Relaxed crystal structures

CsCuF6 (R-3), relaxed in HSE06:
{"group": "R-3", "cell": {"a": 7.916, "c": 7.97}, "sites": [["Cu", "3a", 0, 0, 0], ["Cs", "3b", 0, 0, 0.5], ["F", "18f", 0.1369, 0.2038, 0.128]]}
